Relaxed structures from a DFT study of Si(nPr)(OMe)3 adsorbed on bare Cu2O(111)

They can include metastable forms and reference structures, such as a clean host or a free molecule. Learned potentials proposed many of the starting structures, and made any amorphous part.

A slab (C6Cu64H16O35Si), relaxed in r2SCAN+rVV10 with the first 48 atoms held:
122
Lattice="11.9648 0 0 -5.9824 10.3618 0 0 0 33" pbc="T T F"
O 3.5 1.739 5
O 9.482 1.739 5
O 0.509 6.92 5
O 6.491 6.92 5
Cu -1.04 2.603 5.627
Cu 4.942 2.603 5.627
Cu -4.031 7.784 5.627
Cu 1.951 7.784 5.627
Cu 3.378 0.077 5.687
Cu 9.361 0.077 5.687
Cu 2.124 2.662 5.716
Cu 8.107 2.662 5.716
Cu 0.387 5.258 5.687
Cu 6.369 5.258 5.687
Cu -0.867 7.843 5.716
Cu 5.116 7.843 5.716
O 0.505 3.472 6.111
O 6.487 3.472 6.111
O -2.486 8.653 6.111
O 3.496 8.653 6.111
Cu -2.011 4.684 6.224
Cu 3.971 4.684 6.224
Cu -5.002 9.865 6.224
Cu 0.98 9.865 6.224
O -0.15 0.395 7.472
O 5.833 0.395 7.472
O -3.141 5.576 7.472
O 2.841 5.576 7.472
Cu 0.05 3.676 7.914
Cu 6.032 3.676 7.914
Cu -2.941 8.857 7.914
Cu 3.041 8.857 7.914
Cu 1.334 1.229 8.211
Cu 4.325 1.218 8.158
Cu 7.316 1.229 8.211
Cu 10.307 1.218 8.158
Cu -1.658 6.41 8.211
Cu 1.334 6.399 8.158
Cu 4.325 6.41 8.211
Cu 7.316 6.399 8.158
Cu 2.772 3.872 8.253
Cu 8.754 3.872 8.253
Cu -0.219 9.053 8.253
Cu 5.763 9.053 8.253
O 2.842 2.11 8.836
O 8.824 2.11 8.836
O -0.149 7.291 8.836
O 5.833 7.291 8.836
O -0.275 3.805 9.749
O 2.706 8.968 9.741
O -3.29 9.151 9.723
O 5.827 3.732 9.759
Cu 1.286 4.666 10.295
Cu 7.277 4.744 10.328
Cu 4.347 4.607 10.438
Cu -1.735 4.757 10.371
Cu 2.804 7.233 10.388
Cu -3.272 7.431 10.426
Cu -4.818 9.949 10.427
Cu -1.755 9.924 10.447
Cu 5.802 2.035 10.506
Cu -0.31 2.105 10.491
Cu 1.235 9.803 10.507
Cu 4.192 9.812 10.468
Cu 2.763 2.362 10.634
Cu 8.769 1.873 10.659
Cu 5.759 7.085 10.656
Cu -0.301 7.192 10.661
O 2.827 5.486 10.989
O -3.213 5.682 11.001
O 5.749 0.324 11.226
O 11.617 0.382 11.183
Cu 2.608 0.611 12.384
O 8.769 1.586 12.488
O 2.644 2.488 12.46
Cu 8.573 4.571 12.522
O 5.792 6.898 12.485
O -0.524 7.119 12.494
Cu 1.855 5.502 12.615
Cu 7.2 8.095 12.613
Cu -2.004 8.2 12.619
Cu 4.17 7.717 12.843
Cu 4.368 2.961 12.895
Cu 1.014 3.18 12.94
Cu 6.001 5.108 12.899
Cu 1.13 7.822 12.925
Cu 2.747 10.152 12.866
Cu 0.044 0.023 12.951
Cu 5.129 0.115 12.957
Cu 7.316 2.579 13.012
Cu 10.128 2.721 12.986
Cu -0.554 5.355 13.015
O -3.418 9.264 13.275
O 2.685 8.48 13.535
O 5.917 3.474 13.672
O -0.531 3.703 13.729
H -3.38 6.825 14.566
O -5.294 9.883 14.662
O -1.565 9.989 14.654
Si -3.411 9.82 14.893
H 0.768 1.938 15.24
H 6.994 7.211 15.191
H 5.008 8.929 15.44
O 2.622 1.003 15.466
C -3.925 7.069 15.492
H 0.254 10.091 15.614
C 5.221 0.116 15.737
H 5.234 1.208 15.743
C 5.691 9.746 15.691
H 11.095 0.307 15.791
C 1.606 1.864 15.939
H 7.727 4.977 15.97
H 2.044 2.857 16.056
C -3.366 8.372 16.082
C 8.14 5.877 16.434
H -2.328 8.204 16.385
H 6.171 9.53 16.647
H -2.783 5.675 16.695
H -1.164 10.125 16.689
H 1.226 1.533 16.911
H -3.907 8.609 17.005
H 7.591 6.062 17.36

A slab (C6Cu64H16O35Si), relaxed in r2SCAN+rVV10 with the first 48 atoms held:
122
Lattice="11.9648 0 0 -5.9824 10.3618 0 0 0 33" pbc="T T F"
O 3.5 1.739 5
O 9.482 1.739 5
O 0.509 6.92 5
O 6.491 6.92 5
Cu -1.04 2.603 5.627
Cu 4.942 2.603 5.627
Cu -4.031 7.784 5.627
Cu 1.951 7.784 5.627
Cu 3.378 0.077 5.687
Cu 9.361 0.077 5.687
Cu 2.124 2.662 5.716
Cu 8.107 2.662 5.716
Cu 0.387 5.258 5.687
Cu 6.369 5.258 5.687
Cu -0.867 7.843 5.716
Cu 5.116 7.843 5.716
O 0.505 3.472 6.111
O 6.487 3.472 6.111
O -2.486 8.653 6.111
O 3.496 8.653 6.111
Cu -2.011 4.684 6.224
Cu 3.971 4.684 6.224
Cu -5.002 9.865 6.224
Cu 0.98 9.865 6.224
O -0.15 0.395 7.472
O 5.833 0.395 7.472
O -3.141 5.576 7.472
O 2.841 5.576 7.472
Cu 0.05 3.676 7.914
Cu 6.032 3.676 7.914
Cu -2.941 8.857 7.914
Cu 3.041 8.857 7.914
Cu 1.334 1.229 8.211
Cu 4.325 1.218 8.158
Cu 7.316 1.229 8.211
Cu 10.307 1.218 8.158
Cu -1.658 6.41 8.211
Cu 1.334 6.399 8.158
Cu 4.325 6.41 8.211
Cu 7.316 6.399 8.158
Cu 2.772 3.872 8.253
Cu 8.754 3.872 8.253
Cu -0.219 9.053 8.253
Cu 5.763 9.053 8.253
O 2.842 2.11 8.836
O 8.824 2.11 8.836
O -0.149 7.291 8.836
O 5.833 7.291 8.836
O 5.694 3.777 9.741
O -0.298 3.977 9.723
O -3.273 8.989 9.747
O 2.838 8.916 9.758
Cu -1.709 9.842 10.294
Cu 4.284 9.931 10.334
Cu 5.794 2.043 10.39
Cu -0.28 2.26 10.433
Cu 1.237 4.743 10.449
Cu -1.827 4.769 10.433
Cu 1.355 9.783 10.446
Cu -4.731 9.945 10.372
Cu 4.226 4.619 10.505
Cu 7.177 4.626 10.47
Cu 2.811 7.217 10.499
Cu -3.305 7.288 10.486
Cu -0.244 7.518 10.636
Cu 8.744 1.921 10.655
Cu 2.681 2.01 10.661
Cu 5.78 7.056 10.659
O 5.813 0.295 10.993
O -0.225 0.511 11.006
O 2.76 5.506 11.221
O 8.618 5.566 11.177
Cu -0.395 5.783 12.44
O 8.775 1.748 12.484
O 2.453 1.932 12.494
O 5.781 6.776 12.489
O -0.361 7.655 12.46
Cu 5.599 9.759 12.527
Cu 4.828 0.317 12.611
Cu 10.189 2.945 12.605
Cu 0.997 3.038 12.642
Cu 7.148 2.557 12.837
Cu 1.375 8.154 12.844
Cu 4.105 2.638 12.922
Cu 5.722 4.979 12.861
Cu -2.92 5.245 12.942
Cu 2.997 10.312 12.867
Cu 2.426 0.169 13.026
Cu 2.121 5.345 12.951
Cu 4.322 7.771 12.991
Cu 7.138 7.904 13.005
Cu -1.99 8.351 12.952
O -0.42 4.077 13.311
O 5.656 3.307 13.528
O 2.919 8.672 13.632
O -3.523 8.883 13.755
H -0.551 1.572 14.371
O -2.259 4.787 14.658
O 1.371 4.954 14.653
Si -0.437 4.574 14.973
H 9.901 1.949 15.174
H 0.339 7.508 15.205
H -1.436 7.484 15.296
C -0.999 1.763 15.361
H 7.842 4.569 15.503
H 3.225 4.896 15.55
C 8.804 5.028 15.749
C 2.233 5.312 15.746
H 4.658 10.009 15.722
H 2.306 6.398 15.839
C -0.514 7.191 15.821
H -3.297 6.1 15.911
C -0.355 3.006 15.985
O -0.487 5.809 16.086
C 11.125 0.502 16.202
H 0.701 2.794 16.191
H 0.217 0.258 16.339
H 9.197 4.58 16.663
H 1.845 4.902 16.678
H -0.475 7.725 16.771
H -0.81 3.198 16.963
H 10.679 0.632 17.191

A slab (C6Cu64H16O35Si), relaxed in r2SCAN+rVV10 with the first 48 atoms held:
122
Lattice="11.9648 0 0 -5.9824 10.3618 0 0 0 33" pbc="T T F"
O 3.5 1.739 5
O 9.482 1.739 5
O 0.509 6.92 5
O 6.491 6.92 5
Cu -1.04 2.603 5.627
Cu 4.942 2.603 5.627
Cu -4.031 7.784 5.627
Cu 1.951 7.784 5.627
Cu 3.378 0.077 5.687
Cu 9.361 0.077 5.687
Cu 2.124 2.662 5.716
Cu 8.107 2.662 5.716
Cu 0.387 5.258 5.687
Cu 6.369 5.258 5.687
Cu -0.867 7.843 5.716
Cu 5.116 7.843 5.716
O 0.505 3.472 6.111
O 6.487 3.472 6.111
O -2.486 8.653 6.111
O 3.496 8.653 6.111
Cu -2.011 4.684 6.224
Cu 3.971 4.684 6.224
Cu -5.002 9.865 6.224
Cu 0.98 9.865 6.224
O -0.15 0.395 7.472
O 5.833 0.395 7.472
O -3.141 5.576 7.472
O 2.841 5.576 7.472
Cu 0.05 3.676 7.914
Cu 6.032 3.676 7.914
Cu -2.941 8.857 7.914
Cu 3.041 8.857 7.914
Cu 1.334 1.229 8.211
Cu 4.325 1.218 8.158
Cu 7.316 1.229 8.211
Cu 10.307 1.218 8.158
Cu -1.658 6.41 8.211
Cu 1.334 6.399 8.158
Cu 4.325 6.41 8.211
Cu 7.316 6.399 8.158
Cu 2.772 3.872 8.253
Cu 8.754 3.872 8.253
Cu -0.219 9.053 8.253
Cu 5.763 9.053 8.253
O 2.842 2.11 8.836
O 8.824 2.11 8.836
O -0.149 7.291 8.836
O 5.833 7.291 8.836
O 5.685 3.976 9.72
O -3.267 9.023 9.745
O 2.668 9.003 9.734
O -0.169 3.731 9.758
Cu 7.28 4.718 10.316
Cu -1.738 9.94 10.296
Cu -0.232 1.996 10.425
Cu 5.709 2.264 10.428
Cu -1.658 4.609 10.429
Cu -3.187 7.279 10.364
Cu 1.227 9.964 10.394
Cu 1.283 4.67 10.461
Cu 4.204 4.789 10.487
Cu 2.667 7.317 10.516
Cu -4.768 9.831 10.477
Cu 4.155 9.851 10.453
Cu 2.98 1.964 10.643
Cu 8.587 2.189 10.653
Cu -0.327 7.243 10.659
Cu 5.588 7.401 10.658
O 5.717 0.513 10.996
O -3.143 5.536 10.992
O 11.659 0.285 11.166
O 2.711 5.604 11.235
Cu 1.369 2.753 12.374
O 3.01 1.846 12.473
O 8.399 2.351 12.48
Cu 7.768 5.937 12.51
O -0.534 7.144 12.489
O 5.298 7.604 12.477
Cu -0.348 5.308 12.583
Cu -0.743 10.024 12.622
Cu 10.125 2.965 12.658
Cu 2.8 0.081 12.94
Cu 8.303 0.539 12.86
Cu -0.386 0.796 12.938
Cu 4.287 3.103 12.887
Cu 6.965 3.442 12.895
Cu 0.896 8.226 12.926
Cu 3.721 8.461 12.867
Cu 2.181 5.192 12.963
Cu 5.424 5.85 13.007
Cu -2.073 8.009 13.003
Cu 6.958 8.213 12.982
O -0.147 3.548 13.26
O 2.245 9.234 13.552
O 5.505 4.19 13.66
O -3.499 8.841 13.726
H -2.058 5.083 14.493
O 1.338 4.862 14.642
O -0.44 1.599 14.653
Si 0.34 3.303 14.884
H 1.71 0.594 15.21
H -0.89 6.086 15.333
O 1.719 2.659 15.519
C -1.635 5.298 15.489
H 2.241 6.477 15.545
H 9.964 0.683 15.66
C 11.048 0.806 15.741
C 2.072 5.415 15.742
H 5.536 10.181 15.724
H 3.212 1.314 15.811
C 2.123 1.356 15.876
H 3.027 4.901 15.864
C -0.952 4.033 16.033
H -3.212 6.713 15.951
H -1.724 3.283 16.233
C -2.759 5.814 16.378
H 8.421 5.062 16.49
H -0.68 1.287 16.693
H 1.494 5.314 16.664
H 1.825 1.123 16.903
H -0.503 4.259 17.008
H -2.386 6.064 17.375

A slab (C6Cu64H16O35Si), relaxed in r2SCAN+rVV10 with the first 48 atoms held:
122
Lattice="11.9648 0 0 -5.9824 10.3618 0 0 0 33" pbc="T T F"
O 3.5 1.739 5
O 9.482 1.739 5
O 0.509 6.92 5
O 6.491 6.92 5
Cu -1.04 2.603 5.627
Cu 4.942 2.603 5.627
Cu -4.031 7.784 5.627
Cu 1.951 7.784 5.627
Cu 3.378 0.077 5.687
Cu 9.361 0.077 5.687
Cu 2.124 2.662 5.716
Cu 8.107 2.662 5.716
Cu 0.387 5.258 5.687
Cu 6.369 5.258 5.687
Cu -0.867 7.843 5.716
Cu 5.116 7.843 5.716
O 0.505 3.472 6.111
O 6.487 3.472 6.111
O -2.486 8.653 6.111
O 3.496 8.653 6.111
Cu -2.011 4.684 6.224
Cu 3.971 4.684 6.224
Cu -5.002 9.865 6.224
Cu 0.98 9.865 6.224
O -0.15 0.395 7.472
O 5.833 0.395 7.472
O -3.141 5.576 7.472
O 2.841 5.576 7.472
Cu 0.05 3.676 7.914
Cu 6.032 3.676 7.914
Cu -2.941 8.857 7.914
Cu 3.041 8.857 7.914
Cu 1.334 1.229 8.211
Cu 4.325 1.218 8.158
Cu 7.316 1.229 8.211
Cu 10.307 1.218 8.158
Cu -1.658 6.41 8.211
Cu 1.334 6.399 8.158
Cu 4.325 6.41 8.211
Cu 7.316 6.399 8.158
Cu 2.772 3.872 8.253
Cu 8.754 3.872 8.253
Cu -0.219 9.053 8.253
Cu 5.763 9.053 8.253
O 2.842 2.11 8.836
O 8.824 2.11 8.836
O -0.149 7.291 8.836
O 5.833 7.291 8.836
O 5.772 3.925 9.736
O 2.671 8.822 9.736
O -3.208 9.099 9.743
O -0.191 3.749 9.754
Cu -1.67 4.742 10.276
Cu -4.798 9.864 10.32
Cu 1.262 9.89 10.298
Cu -0.282 2.006 10.387
Cu 5.807 2.207 10.431
Cu 7.279 4.813 10.36
Cu -3.155 7.383 10.437
Cu 4.157 9.679 10.433
Cu -1.699 9.973 10.374
Cu 1.294 4.551 10.539
Cu 4.269 4.698 10.505
Cu 2.718 7.126 10.502
Cu 8.756 1.827 10.655
Cu 2.951 2.12 10.668
Cu -0.224 7.034 10.66
Cu 5.882 7.344 10.665
O 11.594 0.272 11.036
O 5.794 0.465 11.028
O -3.153 5.636 11.006
O 2.748 5.435 11.286
Cu 9.083 4.39 12.405
O 8.68 1.474 12.48
O 3.076 2.118 12.513
O -0.372 6.668 12.475
O 5.97 7.418 12.505
Cu 0.037 9.617 12.463
Cu 0.668 0.314 12.62
Cu 6.039 5.569 12.697
Cu 1.343 2.664 12.848
Cu 7.382 2.728 12.834
Cu 4.615 3.098 12.789
Cu -0.406 4.841 12.807
Cu 4.228 7.959 12.808
Cu 10.235 2.353 12.937
Cu -1.668 7.921 12.873
Cu -4.445 8.342 12.889
Cu 2.531 10.052 12.903
Cu 3.063 0.327 12.96
Cu 1.155 7.572 12.998
Cu 3.227 5.47 13.085
O 6.131 3.889 13.385
O -0.249 3.179 13.53
O 2.646 8.39 13.597
O -2.916 9.004 13.597
O 3.434 5.582 15.015
O 0.883 5.727 15.184
H -1.033 6.463 15.216
H 5.178 6.689 15.181
H 3.137 2.788 15.305
H 5.386 4.913 15.261
H 1.39 2.672 15.381
C 4.768 5.755 15.57
H -0.877 4.745 15.669
C -0.428 5.736 15.764
H 2.596 8.223 15.896
H 2.449 0.492 15.951
C 2.296 2.657 15.999
Si 2.187 5.476 16.133
C 2.42 1.303 16.684
H 4.702 5.818 16.657
H -0.395 6.033 16.817
C 2.309 8.033 16.935
C 2.253 3.837 16.979
H 1.296 8.409 17.095
H 3.334 1.248 17.281
O 2.357 6.635 17.255
H 1.574 1.125 17.353
H 1.39 3.743 17.65
H 3.133 3.822 17.634
H 2.991 8.553 17.607

The free adsorbate (C6H16O3Si), relaxed in r2SCAN+rVV10:
26
C6H16O3Si
Si -0.045 0.659 -0.225
C 0.271 -3.428 0.772
C 0.201 -2.16 -0.068
C 0.061 -0.892 0.782
H 0.372 -4.319 0.149
H 1.125 -3.397 1.453
H -0.629 -3.543 1.38
H 1.095 -2.083 -0.695
H -0.641 -2.227 -0.765
H -0.829 -0.961 1.419
H 0.905 -0.809 1.477
C -0.323 3.238 0.422
O -0.206 1.886 0.848
H -0.405 3.865 1.309
H -1.213 3.381 -0.198
H 0.553 3.549 -0.154
C 2.56 0.992 -0.662
O 1.251 0.885 -1.194
H 2.929 0.019 -0.32
H 3.218 1.353 -1.452
H 2.601 1.695 0.177
C -2.62 0.451 -0.867
O -1.281 0.637 -1.293
H -2.793 -0.581 -0.545
H -2.878 1.121 -0.04
H -3.277 0.666 -1.709

A slab (C6Cu64H16O35Si), relaxed in r2SCAN+rVV10 with the first 48 atoms held:
122
Lattice="11.9648 0 0 -5.9824 10.3618 0 0 0 33" pbc="T T F"
O 3.5 1.739 5
O 9.482 1.739 5
O 0.509 6.92 5
O 6.491 6.92 5
Cu -1.04 2.603 5.627
Cu 4.942 2.603 5.627
Cu -4.031 7.784 5.627
Cu 1.951 7.784 5.627
Cu 3.378 0.077 5.687
Cu 9.361 0.077 5.687
Cu 2.124 2.662 5.716
Cu 8.107 2.662 5.716
Cu 0.387 5.258 5.687
Cu 6.369 5.258 5.687
Cu -0.867 7.843 5.716
Cu 5.116 7.843 5.716
O 0.505 3.472 6.111
O 6.487 3.472 6.111
O -2.486 8.653 6.111
O 3.496 8.653 6.111
Cu -2.011 4.684 6.224
Cu 3.971 4.684 6.224
Cu -5.002 9.865 6.224
Cu 0.98 9.865 6.224
O -0.15 0.395 7.472
O 5.833 0.395 7.472
O -3.141 5.576 7.472
O 2.841 5.576 7.472
Cu 0.05 3.676 7.914
Cu 6.032 3.676 7.914
Cu -2.941 8.857 7.914
Cu 3.041 8.857 7.914
Cu 1.334 1.229 8.211
Cu 4.325 1.218 8.158
Cu 7.316 1.229 8.211
Cu 10.307 1.218 8.158
Cu -1.658 6.41 8.211
Cu 1.334 6.399 8.158
Cu 4.325 6.41 8.211
Cu 7.316 6.399 8.158
Cu 2.772 3.872 8.253
Cu 8.754 3.872 8.253
Cu -0.219 9.053 8.253
Cu 5.763 9.053 8.253
O 2.842 2.11 8.836
O 8.824 2.11 8.836
O -0.149 7.291 8.836
O 5.833 7.291 8.836
O 5.676 3.796 9.736
O -0.28 3.992 9.721
O 2.842 8.886 9.763
O -3.262 8.984 9.752
Cu -1.7 9.851 10.286
Cu 4.283 9.913 10.336
Cu 5.79 2.061 10.381
Cu -0.266 2.268 10.41
Cu -1.821 4.776 10.417
Cu 1.365 9.781 10.436
Cu -4.724 9.945 10.363
Cu 4.214 4.619 10.543
Cu 7.169 4.624 10.474
Cu 1.253 4.753 10.471
Cu 2.817 7.191 10.532
Cu -3.3 7.277 10.483
Cu -0.248 7.547 10.634
Cu 8.753 1.94 10.655
Cu 2.683 2.029 10.661
Cu 5.803 7.061 10.658
O 5.827 0.311 10.976
O -0.226 0.516 10.974
O 8.62 5.551 11.177
O 2.76 5.494 11.305
Cu -0.407 5.801 12.382
O 8.786 1.791 12.484
O 2.45 1.969 12.492
O 5.832 6.812 12.49
O -0.367 7.689 12.462
Cu 5.654 9.824 12.541
Cu 4.832 0.351 12.59
Cu 10.21 2.95 12.64
Cu 0.985 3.065 12.634
Cu 7.154 2.594 12.829
Cu 5.745 5.012 12.847
Cu 1.369 8.211 12.789
Cu 3.023 10.354 12.841
Cu 4.107 2.669 12.908
Cu -2.818 5.338 12.935
Cu 4.363 7.815 12.94
Cu 2.431 0.209 13.038
Cu 1.996 5.421 13.002
Cu 7.174 7.949 13.017
Cu -1.976 8.39 12.985
O -0.427 4.105 13.289
O 5.657 3.34 13.51
O 2.935 8.695 13.56
O -3.502 8.931 13.787
H 0.236 2.093 14.738
O -2.089 5.079 14.699
O 1.061 5.356 14.716
H 9.659 2.121 15.023
Si -0.453 4.475 15.062
H 2.255 6.997 15.11
H 4.988 10.353 15.192
H 7.934 5.442 15.259
C -0.263 2.656 15.539
C -3.033 5.543 15.693
C 1.752 6.204 15.666
C 10.366 1.963 15.849
H -2.837 6.588 15.934
C 10.534 0.468 16.079
H 2.49 5.611 16.209
H 3.597 10.335 16.271
H 0.393 2.559 16.411
H 1.04 6.645 16.357
H 9.003 4.939 16.593
O -0.612 5.158 16.598
H 9.902 2.428 16.726
H 11.205 0.271 16.919
H 1.032 4.384 17.641
C -0.001 4.719 17.786
H -0.561 3.89 18.235
H 0.013 5.548 18.498

A slab (C6Cu64H16O35Si), relaxed in r2SCAN+rVV10 with the first 48 atoms held:
122
Lattice="11.9648 0 0 -5.9824 10.3618 0 0 0 33" pbc="T T F"
O 3.5 1.739 5
O 9.482 1.739 5
O 0.509 6.92 5
O 6.491 6.92 5
Cu -1.04 2.603 5.627
Cu 4.942 2.603 5.627
Cu -4.031 7.784 5.627
Cu 1.951 7.784 5.627
Cu 3.378 0.077 5.687
Cu 9.361 0.077 5.687
Cu 2.124 2.662 5.716
Cu 8.107 2.662 5.716
Cu 0.387 5.258 5.687
Cu 6.369 5.258 5.687
Cu -0.867 7.843 5.716
Cu 5.116 7.843 5.716
O 0.505 3.472 6.111
O 6.487 3.472 6.111
O -2.486 8.653 6.111
O 3.496 8.653 6.111
Cu -2.011 4.684 6.224
Cu 3.971 4.684 6.224
Cu -5.002 9.865 6.224
Cu 0.98 9.865 6.224
O -0.15 0.395 7.472
O 5.833 0.395 7.472
O -3.141 5.576 7.472
O 2.841 5.576 7.472
Cu 0.05 3.676 7.914
Cu 6.032 3.676 7.914
Cu -2.941 8.857 7.914
Cu 3.041 8.857 7.914
Cu 1.334 1.229 8.211
Cu 4.325 1.218 8.158
Cu 7.316 1.229 8.211
Cu 10.307 1.218 8.158
Cu -1.658 6.41 8.211
Cu 1.334 6.399 8.158
Cu 4.325 6.41 8.211
Cu 7.316 6.399 8.158
Cu 2.772 3.872 8.253
Cu 8.754 3.872 8.253
Cu -0.219 9.053 8.253
Cu 5.763 9.053 8.253
O 2.842 2.11 8.836
O 8.824 2.11 8.836
O -0.149 7.291 8.836
O 5.833 7.291 8.836
O -0.347 3.844 9.727
O 2.768 8.952 9.743
O -3.347 9.182 9.705
O 5.785 3.811 9.754
Cu 1.249 4.643 10.259
Cu 7.26 4.804 10.308
Cu -1.739 9.908 10.288
Cu 5.805 2.071 10.385
Cu 4.282 4.636 10.445
Cu -1.789 4.811 10.377
Cu 2.829 7.21 10.38
Cu -3.329 7.48 10.421
Cu 1.284 9.819 10.43
Cu -0.369 2.157 10.498
Cu 4.214 9.857 10.486
Cu -4.834 9.995 10.466
Cu 8.678 1.982 10.662
Cu 2.584 2.247 10.66
Cu 5.775 7.213 10.661
Cu -0.449 7.432 10.656
O 5.769 0.339 11.035
O 2.754 5.473 11.025
O -3.246 5.749 11.032
O 11.618 0.449 11.218
Cu 1.505 5.897 12.377
Cu 4.613 0.744 12.472
O 8.534 1.885 12.504
O 2.254 2.544 12.472
O 5.74 7.114 12.491
O -0.814 7.675 12.474
Cu 8.195 4.882 12.629
Cu 8.617 0.052 12.74
Cu 4.114 7.998 12.709
Cu 0.705 3.504 12.804
Cu 0.921 8.193 12.821
Cu 6.991 2.804 12.943
Cu 3.979 3.074 12.876
Cu 9.88 3.094 12.864
Cu 5.747 5.308 12.861
Cu -0.82 5.888 12.942
Cu 7.048 8.344 12.909
Cu -2.254 8.732 12.941
Cu 11.362 0.154 13.033
Cu 2.278 0.776 12.999
O 2.559 8.706 13.344
O -0.812 4.186 13.535
O 5.534 3.657 13.577
O -3.726 9.477 13.682
O 11.297 0.239 14.968
H 8.788 1.228 15.102
H -0.73 2.32 15.086
H 6.45 0.387 15.246
H 0.889 1.578 15.23
H 4.893 6.021 15.249
H 3.298 6.811 15.302
O 4.952 8.068 15.278
C -0.164 1.49 15.509
C 4.324 6.849 15.679
H 2.302 9.144 15.697
H 6.554 2.056 15.813
C 6.867 1.031 16.029
Si 4.643 9.479 16.032
C 8.384 0.901 16.068
H -4.622 9.418 16.435
C 2.857 9.823 16.356
H -0.255 1.483 16.595
H 8.799 1.584 16.817
H 4.32 6.744 16.769
H 6.418 0.728 16.978
C -5.067 9.324 17.431
H 2.611 9.545 17.386
O 5.49 9.589 17.419
H 7.075 8.311 17.797
H -4.591 10.036 18.105

A slab (C6Cu64H16O35Si), relaxed in r2SCAN+rVV10 with the first 48 atoms held:
122
Lattice="11.9648 0 0 -5.9824 10.3618 0 0 0 33" pbc="T T F"
O 3.5 1.739 5
O 9.482 1.739 5
O 0.509 6.92 5
O 6.491 6.92 5
Cu -1.04 2.603 5.627
Cu 4.942 2.603 5.627
Cu -4.031 7.784 5.627
Cu 1.951 7.784 5.627
Cu 3.378 0.077 5.687
Cu 9.361 0.077 5.687
Cu 2.124 2.662 5.716
Cu 8.107 2.662 5.716
Cu 0.387 5.258 5.687
Cu 6.369 5.258 5.687
Cu -0.867 7.843 5.716
Cu 5.116 7.843 5.716
O 0.505 3.472 6.111
O 6.487 3.472 6.111
O -2.486 8.653 6.111
O 3.496 8.653 6.111
Cu -2.011 4.684 6.224
Cu 3.971 4.684 6.224
Cu -5.002 9.865 6.224
Cu 0.98 9.865 6.224
O -0.15 0.395 7.472
O 5.833 0.395 7.472
O -3.141 5.576 7.472
O 2.841 5.576 7.472
Cu 0.05 3.676 7.914
Cu 6.032 3.676 7.914
Cu -2.941 8.857 7.914
Cu 3.041 8.857 7.914
Cu 1.334 1.229 8.211
Cu 4.325 1.218 8.158
Cu 7.316 1.229 8.211
Cu 10.307 1.218 8.158
Cu -1.658 6.41 8.211
Cu 1.334 6.399 8.158
Cu 4.325 6.41 8.211
Cu 7.316 6.399 8.158
Cu 2.772 3.872 8.253
Cu 8.754 3.872 8.253
Cu -0.219 9.053 8.253
Cu 5.763 9.053 8.253
O 2.842 2.11 8.836
O 8.824 2.11 8.836
O -0.149 7.291 8.836
O 5.833 7.291 8.836
O -0.363 3.838 9.726
O -3.374 9.182 9.699
O 5.795 3.792 9.755
O 2.808 8.946 9.754
Cu 1.228 4.642 10.263
Cu 7.261 4.806 10.293
Cu -1.753 9.887 10.275
Cu 5.821 2.043 10.368
Cu 4.291 4.619 10.436
Cu -1.798 4.817 10.383
Cu 2.834 7.201 10.378
Cu -3.354 7.488 10.443
Cu 1.314 9.794 10.437
Cu -0.388 2.166 10.536
Cu 4.236 9.87 10.505
Cu -4.855 10.008 10.472
Cu 8.677 1.94 10.654
Cu 2.589 2.263 10.659
Cu 5.74 7.161 10.661
Cu -0.403 7.426 10.658
O 5.775 0.3 10.998
O 2.756 5.455 10.995
O -3.256 5.752 11.046
O 11.619 0.464 11.277
Cu 4.65 0.756 12.441
Cu 1.586 5.855 12.424
O 8.533 1.791 12.485
O 2.27 2.559 12.474
O 5.71 7.034 12.499
O -0.726 7.655 12.477
Cu 8.21 4.751 12.576
Cu 7.074 8.281 12.698
Cu 0.704 3.487 12.816
Cu 4.083 7.884 12.78
Cu -2.199 8.703 12.839
Cu 2.645 10.346 12.834
Cu 2.298 0.769 12.923
Cu 6.996 2.7 12.94
Cu 9.899 2.997 12.86
Cu 3.994 3.05 12.912
Cu 5.754 5.228 12.882
Cu -0.766 5.861 12.915
Cu 0.998 8.147 12.897
Cu 11.333 0.058 13.07
O -0.833 4.163 13.504
O 2.61 8.658 13.497
O -3.716 9.429 13.496
O 5.57 3.579 13.608
H 5.379 8.105 15.038
O 5.228 10.17 14.991
H 1.484 1.497 15.261
O 9.814 1.962 15.258
H -5.059 8.992 15.343
H 0.641 3.029 15.368
H 8.221 3.252 15.391
C 5.834 8.963 15.537
H 3.071 3.304 15.848
H -2.165 3.956 15.815
C 9.169 3.069 15.902
H 2.732 9.227 15.927
C 1.165 2.275 15.969
Si 10.689 0.913 16.145
H 7.775 0.2 16.627
C 2.398 2.896 16.608
H 5.626 8.907 16.607
C 2.579 9.83 16.828
C 0.187 1.663 16.983
H 8.964 2.852 16.955
O 9.768 0.133 17.23
H 2.957 2.155 17.183
H 2.122 3.709 17.285
H 0.69 0.902 17.59
H -0.154 2.428 17.691
H 2.268 9.188 17.651
